Relaxed surfaces of NiSeO3 (Pnma)

Miller indices refer to the conventional cell with roughly a = 5.9 Å, b = 7.5 Å, c = 4.9 Å. A slab's termination, or an adsorbate's site, needn't be the most stable one. Unless it was free, the lattice is the bulk crystal's, which may come from another functional.

A (001) slab with H added as an adsorbate (1 H, 8 Ni, 24 O and 8 Se atoms, net moment 0.1 μB), relaxed in RPBE with the first 24 atoms held:
41
Lattice="6.0776 0 0 0 7.7325 0 0 0 23.2791" pbc="T T F"
O 3.376 5.801 5.847
O 1.371 0.575 5.881
O 1.367 3.296 5.883
Se 0.397 1.934 6.294
Se 5.061 5.8 6.263
Ni 2.967 0.056 6.844
Ni 2.963 3.811 6.845
O 4.917 4.394 7.315
O 4.922 7.208 7.311
O 3.463 1.934 7.555
O 0.395 1.934 8.109
O 1.836 4.463 8.449
O 1.839 7.134 8.447
Ni 6.048 0.018 9.029
Ni 6.044 3.849 9.029
Se 2.806 5.798 9.087
Se 3.198 1.933 9.304
O 4.162 0.576 9.842
O 4.161 3.29 9.845
O 5.569 5.8 9.972
O 2.53 5.799 10.807
O 1.122 0.576 10.934
O 1.124 3.29 10.937
Se 0.159 1.933 11.475
Ni 3.004 3.904 11.672
Se 5.796 5.765 11.708
Ni 3.004 7.68 11.682
O 4.824 4.438 12.311
O 4.837 7.107 12.323
O 3.433 1.838 12.709
O 0.449 1.934 13.23
O 1.891 7.222 13.557
O 2.068 4.413 13.68
Ni 6.015 0.067 13.952
Ni 0.076 3.771 14.007
Se 3.316 1.727 14.428
H 3.774 3.974 14.559
Se 1.954 5.868 14.67
O 4.371 3.277 14.912
O 0.25 5.757 14.929
O 4.427 0.588 14.98

A (001) slab with H added as an adsorbate (1 H, 8 Ni, 24 O and 8 Se atoms, net moment 0.1 μB), relaxed in RPBE with the first 24 atoms held:
41
Lattice="6.0776 0 0 0 7.7325 0 0 0 23.2791" pbc="T T F"
O 3.376 5.801 5.847
O 1.371 0.575 5.881
O 1.367 3.296 5.883
Se 0.397 1.934 6.294
Se 5.061 5.8 6.263
Ni 2.967 0.056 6.844
Ni 2.963 3.811 6.845
O 4.917 4.394 7.315
O 4.922 7.208 7.311
O 3.463 1.934 7.555
O 0.395 1.934 8.109
O 1.836 4.463 8.449
O 1.839 7.134 8.447
Ni 6.048 0.018 9.029
Ni 6.044 3.849 9.029
Se 2.806 5.798 9.087
Se 3.198 1.933 9.304
O 4.162 0.576 9.842
O 4.161 3.29 9.845
O 5.569 5.8 9.972
O 2.53 5.799 10.807
O 1.122 0.576 10.934
O 1.124 3.29 10.937
Se 0.159 1.933 11.475
Ni 3.003 3.926 11.678
Se 5.797 5.808 11.709
Ni 3.001 7.671 11.694
O 4.832 4.475 12.326
O 4.833 7.14 12.322
O 3.485 1.948 12.772
O 0.451 1.926 13.231
O 1.941 4.37 13.529
O 1.983 7.194 13.494
Ni 0.059 0.045 13.974
Ni 6.073 3.804 13.981
Se 3.346 2.109 14.46
Se 2.093 5.799 14.555
O 4.44 0.521 15.031
O 4.452 3.268 15.008
O 0.421 5.841 15.003
H 4.732 0.817 15.914

A (001) slab (8 Ni, 24 O and 8 Se atoms), relaxed in RPBE with the first 24 atoms held:
40
Lattice="6.0776 0 0 0 7.7325 0 0 0 23.2791" pbc="T T F"
O 3.376 5.801 5.847
O 1.371 0.575 5.881
O 1.367 3.296 5.883
Se 0.397 1.934 6.294
Se 5.061 5.8 6.263
Ni 2.967 0.056 6.844
Ni 2.963 3.811 6.845
O 4.917 4.394 7.315
O 4.922 7.208 7.311
O 3.463 1.934 7.555
O 0.395 1.934 8.109
O 1.836 4.463 8.449
O 1.839 7.134 8.447
Ni 6.048 0.018 9.029
Ni 6.044 3.849 9.029
Se 2.806 5.798 9.087
Se 3.198 1.933 9.304
O 4.162 0.576 9.842
O 4.161 3.29 9.845
O 5.569 5.8 9.972
O 2.53 5.799 10.807
O 1.122 0.576 10.934
O 1.124 3.29 10.937
Se 0.159 1.933 11.475
Ni 3.005 3.847 11.75
Se 5.844 5.799 11.693
Ni 3.006 0.017 11.751
O 4.874 4.466 12.334
O 4.877 7.138 12.329
O 3.429 1.933 12.669
O 0.424 1.932 13.225
O 1.879 4.392 13.468
O 1.879 7.205 13.46
Ni 6.001 0.052 13.937
Ni 6.001 3.808 13.934
Se 3.433 1.931 14.485
Se 2.023 5.801 14.514
O 4.4 0.567 14.897
O 4.411 3.287 14.901
O 0.34 5.805 14.933

A (001) slab with CO added as an adsorbate (1 C, 8 Ni, 25 O and 8 Se atoms), relaxed in r2SCAN with the first 24 atoms held:
42
Lattice="5.8971 0 0 0 7.5074 0 0 0 23.0788" pbc="T T F"
O 1.282 0.547 5.878
O 1.282 3.206 5.878
O 3.294 5.631 5.854
Se 0.321 1.877 6.295
Se 4.969 5.63 6.254
Ni 2.88 0.043 6.79
Ni 2.88 3.71 6.79
O 4.808 4.259 7.288
O 4.808 7.002 7.289
O 3.35 1.877 7.508
O 0.362 1.877 8.075
O 1.806 4.332 8.386
O 1.806 6.93 8.387
Ni 5.872 0.014 8.981
Ni 5.872 3.74 8.981
Se 2.773 5.631 9.009
Se 3.052 1.877 9.215
O 4.009 0.548 9.763
O 4.008 3.205 9.762
O 5.438 5.631 9.879
O 2.49 5.631 10.7
O 1.06 0.548 10.817
O 1.06 3.205 10.816
Se 0.104 1.877 11.363
Ni 2.928 0.005 11.572
Ni 2.937 3.749 11.597
Se 5.724 5.611 11.579
O 4.783 4.31 12.229
O 4.744 6.911 12.197
O 3.3 1.866 12.478
O 0.394 1.869 13.071
O 1.829 4.295 13.242
O 1.88 7.024 13.273
Ni 5.833 0.043 13.77
Ni 5.84 3.648 13.951
Se 3.213 1.849 14.242
Se 2.029 5.641 14.288
O 4.259 0.601 14.71
O 4.057 3.256 14.666
O 0.357 5.704 14.724
C 0.521 3.032 15.745
O 0.552 2.744 16.834

A (001) slab (8 Ni, 24 O and 8 Se atoms), relaxed in r2SCAN with the first 24 atoms held:
40
Lattice="5.8971 0 0 0 7.5074 0 0 0 23.0788" pbc="T T F"
O 1.282 0.547 5.878
O 1.282 3.206 5.878
O 3.294 5.631 5.854
Se 0.321 1.877 6.295
Se 4.969 5.63 6.254
Ni 2.88 0.043 6.79
Ni 2.88 3.71 6.79
O 4.808 4.259 7.288
O 4.808 7.002 7.289
O 3.35 1.877 7.508
O 0.362 1.877 8.075
O 1.806 4.332 8.386
O 1.806 6.93 8.387
Ni 5.872 0.014 8.981
Ni 5.872 3.74 8.981
Se 2.773 5.631 9.009
Se 3.052 1.877 9.215
O 4.009 0.548 9.763
O 4.008 3.205 9.762
O 5.438 5.631 9.879
O 2.49 5.631 10.7
O 1.06 0.548 10.817
O 1.06 3.205 10.816
Se 0.104 1.877 11.363
Ni 2.923 0.014 11.598
Ni 2.924 3.739 11.597
Se 5.722 5.631 11.569
O 4.756 4.33 12.191
O 4.753 6.928 12.193
O 3.31 1.877 12.503
O 0.4 1.877 13.071
O 1.859 4.259 13.29
O 1.858 7.003 13.292
Ni 5.828 0.044 13.789
Ni 5.828 3.711 13.788
Se 3.269 1.878 14.282
Se 2.019 5.63 14.325
O 4.23 0.549 14.701
O 4.229 3.208 14.699
O 0.344 5.629 14.725

A (001) slab (8 Ni, 24 O and 8 Se atoms), relaxed in HSE06+D4 with the first 24 atoms held:
40
Lattice="5.8971 0 0 0 7.5074 0 0 0 23.0788" pbc="T T F"
O 1.282 0.547 5.878
O 1.282 3.206 5.878
O 3.294 5.631 5.854
Se 0.321 1.877 6.295
Se 4.969 5.63 6.254
Ni 2.88 0.043 6.79
Ni 2.88 3.71 6.79
O 4.808 4.259 7.288
O 4.808 7.002 7.289
O 3.35 1.877 7.508
O 0.362 1.877 8.075
O 1.806 4.332 8.386
O 1.806 6.93 8.387
Ni 5.872 0.014 8.981
Ni 5.872 3.74 8.981
Se 2.773 5.631 9.009
Se 3.052 1.877 9.215
O 4.009 0.548 9.763
O 4.008 3.205 9.762
O 5.438 5.631 9.879
O 2.49 5.631 10.7
O 1.06 0.548 10.817
O 1.06 3.205 10.816
Se 0.104 1.877 11.363
Ni 2.93 0.006 11.589
Ni 2.93 3.748 11.588
Se 5.73 5.631 11.55
O 4.772 4.346 12.167
O 4.772 6.915 12.167
O 3.32 1.877 12.498
O 0.399 1.877 13.048
O 1.858 4.274 13.282
O 1.858 6.987 13.282
Ni 5.818 0.041 13.774
Ni 5.818 3.713 13.774
Se 3.262 1.877 14.249
Se 2.014 5.631 14.305
O 4.215 0.559 14.674
O 4.215 3.195 14.674
O 0.358 5.631 14.72

A (001) slab with CO added as an adsorbate (1 C, 8 Ni, 25 O and 8 Se atoms), relaxed in HSE06+D4 with the first 24 atoms held:
42
Lattice="5.8971 0 0 0 7.5074 0 0 0 23.0788" pbc="T T F"
O 1.282 0.547 5.878
O 1.282 3.206 5.878
O 3.294 5.631 5.854
Se 0.321 1.877 6.295
Se 4.969 5.63 6.254
Ni 2.88 0.043 6.79
Ni 2.88 3.71 6.79
O 4.808 4.259 7.288
O 4.808 7.002 7.289
O 3.35 1.877 7.508
O 0.362 1.877 8.075
O 1.806 4.332 8.386
O 1.806 6.93 8.387
Ni 5.872 0.014 8.981
Ni 5.872 3.74 8.981
Se 2.773 5.631 9.009
Se 3.052 1.877 9.215
O 4.009 0.548 9.763
O 4.008 3.205 9.762
O 5.438 5.631 9.879
O 2.49 5.631 10.7
O 1.06 0.548 10.817
O 1.06 3.205 10.816
Se 0.104 1.877 11.363
Ni 2.938 3.756 11.589
Se 5.732 5.613 11.558
Ni 2.937 7.506 11.566
O 4.79 4.328 12.193
O 4.767 6.9 12.172
O 3.313 1.868 12.48
O 0.397 1.871 13.048
O 1.835 4.308 13.247
O 1.885 7.01 13.265
Ni 5.829 0.039 13.757
Ni 5.826 3.664 13.896
Se 3.219 1.852 14.218
Se 2.033 5.646 14.277
O 4.245 0.604 14.687
O 4.073 3.234 14.652
O 0.385 5.705 14.735
C 0.54 2.994 15.808
O 0.592 2.668 16.877

A (001) slab with H2O added as an adsorbate (2 H, 8 Ni, 25 O and 8 Se atoms), relaxed in r2SCAN+U with the first 13 atoms held:
43
Lattice="5.9028 0 0 0 7.5482 0 0 0 23.149" pbc="T T F"
O 1.268 0.56 5.894
O 1.269 3.216 5.893
O 3.295 5.659 5.864
Se 0.311 1.888 6.319
Se 4.965 5.661 6.276
Ni 2.872 0.045 6.809
Ni 2.871 3.732 6.809
O 4.808 4.292 7.31
O 4.807 7.031 7.307
O 3.355 1.889 7.536
O 0.364 1.888 8.094
O 1.811 4.366 8.419
O 1.812 6.96 8.42
Ni 5.875 0.011 9.01
Ni 5.875 3.764 9.018
Se 2.776 5.663 9.042
Se 3.051 1.888 9.238
O 4.002 0.559 9.792
O 4.002 3.217 9.791
O 5.43 5.661 9.932
O 2.484 5.66 10.728
O 1.06 0.557 10.838
O 1.042 3.215 10.861
Se 0.099 1.874 11.401
Ni 2.925 0.007 11.63
Ni 2.922 3.773 11.627
Se 5.723 5.672 11.62
O 4.772 6.975 12.238
O 4.75 4.377 12.257
O 3.322 1.908 12.541
O 0.404 1.882 13.097
O 1.798 7.015 13.292
O 1.9 4.288 13.364
Ni 5.857 3.72 13.823
Ni 5.786 0.078 13.935
Se 3.213 1.886 14.299
Se 2.018 5.694 14.356
O 4.002 0.444 14.69
O 0.358 5.618 14.815
O 4.374 3.024 14.85
O 0.483 0.913 15.836
H 5.677 1.583 15.817
H 0.155 0.246 16.452

A (001) slab with H2O added as an adsorbate (2 H, 8 Ni, 25 O and 8 Se atoms, net moment 2 μB), relaxed in r2SCAN+U with the first 13 atoms held:
43
Lattice="5.9028 0 0 0 7.5482 0 0 0 23.149" pbc="T T F"
O 1.268 0.56 5.894
O 1.269 3.216 5.893
O 3.295 5.659 5.864
Se 0.311 1.888 6.319
Se 4.965 5.661 6.276
Ni 2.872 0.045 6.809
Ni 2.871 3.732 6.809
O 4.808 4.292 7.31
O 4.807 7.031 7.307
O 3.355 1.889 7.536
O 0.364 1.888 8.094
O 1.811 4.366 8.419
O 1.812 6.96 8.42
Ni 5.873 0.015 9.023
Ni 5.876 3.755 9.014
Se 2.775 5.664 9.039
Se 3.048 1.877 9.239
O 3.999 0.551 9.802
O 3.996 3.211 9.787
O 5.406 5.664 9.949
O 2.481 5.666 10.731
O 1.05 0.549 10.848
O 1.048 3.223 10.792
Se 0.114 1.899 11.417
Ni 2.931 3.764 11.586
Se 5.733 5.649 11.625
Ni 2.87 7.535 11.644
O 4.77 4.362 12.277
O 4.757 6.961 12.276
O 3.301 1.858 12.494
O 0.485 1.945 13.062
O 1.894 4.261 13.269
O 1.56 6.922 13.435
Ni 5.889 3.669 13.876
Ni 5.624 7.457 13.919
Se 3.183 1.857 14.237
Se 2.143 5.563 14.362
O 3.978 0.373 14.608
O 4.28 3.03 14.767
O 0.737 5.179 15.24
O 0.35 0.205 15.727
H 0.394 6.795 15.965
H 5.446 0.558 16.128

A (001) slab with H2O added as an adsorbate (2 H, 8 Ni, 25 O and 8 Se atoms), relaxed in r2SCAN+U with the first 13 atoms held:
43
Lattice="5.9028 0 0 0 7.5482 0 0 0 23.149" pbc="T T F"
O 1.268 0.56 5.894
O 1.269 3.216 5.893
O 3.295 5.659 5.864
Se 0.311 1.888 6.319
Se 4.965 5.661 6.276
Ni 2.872 0.045 6.809
Ni 2.871 3.732 6.809
O 4.808 4.292 7.31
O 4.807 7.031 7.307
O 3.355 1.889 7.536
O 0.364 1.888 8.094
O 1.811 4.366 8.419
O 1.812 6.96 8.42
Ni 5.875 0.012 9.012
Ni 5.876 3.764 9.017
Se 2.776 5.663 9.04
Se 3.053 1.887 9.239
O 4.005 0.561 9.793
O 4.006 3.215 9.793
O 5.43 5.668 9.933
O 2.487 5.661 10.726
O 1.059 0.558 10.848
O 1.045 3.211 10.85
Se 0.101 1.877 11.405
Ni 2.928 0.007 11.635
Ni 2.928 3.767 11.616
Se 5.724 5.674 11.62
O 4.756 4.377 12.25
O 4.774 6.973 12.253
O 3.315 1.899 12.537
O 0.405 1.887 13.106
O 1.88 4.278 13.324
O 1.822 7.001 13.307
Ni 5.844 3.719 13.833
Ni 5.815 0.082 13.927
Se 3.206 1.913 14.298
Se 2.047 5.657 14.342
O 4.072 0.524 14.732
O 4.276 3.143 14.794
O 0.398 5.59 14.844
O 0.562 0.691 15.896
H 5.639 1.181 16.042
H 0.411 7.394 16.342

A (001) slab with NH3 added as an adsorbate (3 H, 1 N, 8 Ni, 24 O and 8 Se atoms, net moment 2 μB), relaxed in r2SCAN+U with the first 13 atoms held:
44
Lattice="5.9028 0 0 0 7.5482 0 0 0 23.149" pbc="T T F"
O 1.268 0.56 5.894
O 1.269 3.216 5.893
O 3.295 5.659 5.864
Se 0.311 1.888 6.319
Se 4.965 5.661 6.276
Ni 2.872 0.045 6.809
Ni 2.871 3.732 6.809
O 4.808 4.292 7.31
O 4.807 7.031 7.307
O 3.355 1.889 7.536
O 0.364 1.888 8.094
O 1.811 4.366 8.419
O 1.812 6.96 8.42
Ni 5.873 0.009 9.014
Ni 5.875 3.761 9.019
Se 2.776 5.664 9.04
Se 3.049 1.876 9.238
O 4.002 0.551 9.798
O 4 3.21 9.785
O 5.419 5.675 9.945
O 2.481 5.66 10.727
O 1.043 3.204 10.83
O 1.053 0.542 10.851
Se 0.1 1.874 11.402
Ni 2.935 3.767 11.587
Se 5.72 5.679 11.632
Ni 2.898 7.535 11.657
O 4.762 4.368 12.246
O 4.754 6.962 12.294
O 3.307 1.885 12.52
O 0.419 1.894 13.088
O 1.912 4.259 13.281
O 1.724 6.968 13.349
Ni 5.869 3.7 13.822
Ni 5.744 0.07 13.983
Se 3.197 1.917 14.267
Se 2.068 5.605 14.343
O 3.986 0.479 14.709
O 4.293 3.106 14.785
O 0.488 5.385 14.958
N 0.499 0.607 15.842
H 1.495 0.639 16.032
H 0.092 1.511 16.058
H 0.086 7.463 16.457

A (001) slab with NH3 added as an adsorbate (3 H, 1 N, 8 Ni, 24 O and 8 Se atoms), relaxed in r2SCAN+U with the first 13 atoms held:
44
Lattice="5.9028 0 0 0 7.5482 0 0 0 23.149" pbc="T T F"
O 1.268 0.56 5.894
O 1.269 3.216 5.893
O 3.295 5.659 5.864
Se 0.311 1.888 6.319
Se 4.965 5.661 6.276
Ni 2.872 0.045 6.809
Ni 2.871 3.732 6.809
O 4.808 4.292 7.31
O 4.807 7.031 7.307
O 3.355 1.889 7.536
O 0.364 1.888 8.094
O 1.811 4.366 8.419
O 1.812 6.96 8.42
Ni 5.875 0.011 9.012
Ni 5.876 3.765 9.021
Se 2.776 5.663 9.038
Se 3.053 1.885 9.238
O 4.005 0.559 9.794
O 4.006 3.213 9.792
O 5.428 5.678 9.938
O 2.487 5.661 10.724
O 1.064 0.551 10.85
O 1.042 3.203 10.848
Se 0.103 1.867 11.408
Ni 2.929 0 11.64
Ni 2.932 3.771 11.599
Se 5.721 5.688 11.628
O 4.753 4.383 12.242
O 4.774 6.981 12.272
O 3.319 1.905 12.535
O 0.407 1.883 13.108
O 1.901 4.269 13.306
O 1.809 6.99 13.305
Ni 5.855 3.722 13.805
Ni 5.81 0.094 13.998
Se 3.213 1.933 14.286
Se 2.042 5.645 14.331
O 4.016 0.516 14.738
O 4.302 3.141 14.796
O 0.394 5.535 14.828
N 0.543 0.695 15.909
H 0.101 1.595 16.071
H 1.523 0.757 16.162
H 0.094 0.024 16.522

A (001) slab (8 Ni, 24 O and 8 Se atoms), relaxed in r2SCAN+U with the first 13 atoms held:
40
Lattice="5.9028 0 0 0 7.5482 0 0 0 23.149" pbc="T T F"
O 1.268 0.56 5.894
O 1.269 3.216 5.893
O 3.295 5.659 5.864
Se 0.311 1.888 6.319
Se 4.965 5.661 6.276
Ni 2.872 0.045 6.809
Ni 2.871 3.732 6.809
O 4.808 4.292 7.31
O 4.807 7.031 7.307
O 3.355 1.889 7.536
O 0.364 1.888 8.094
O 1.811 4.366 8.419
O 1.812 6.96 8.42
Ni 5.876 0.015 9.01
Ni 5.876 3.762 9.012
Se 2.775 5.662 9.044
Se 3.054 1.889 9.24
O 4.006 0.562 9.793
O 4.007 3.215 9.794
O 5.436 5.663 9.919
O 2.485 5.663 10.73
O 1.056 0.562 10.855
O 1.054 3.215 10.855
Se 0.103 1.887 11.408
Ni 2.926 0.015 11.638
Ni 2.924 3.762 11.639
Se 5.726 5.662 11.605
O 4.761 4.367 12.231
O 4.764 6.961 12.229
O 3.316 1.889 12.555
O 0.404 1.889 13.112
O 1.856 4.293 13.341
O 1.857 7.032 13.339
Ni 5.824 0.046 13.84
Ni 5.823 3.732 13.84
Se 3.263 1.888 14.33
Se 2.014 5.663 14.373
O 4.22 0.56 14.755
O 4.22 3.216 14.756
O 0.344 5.664 14.785
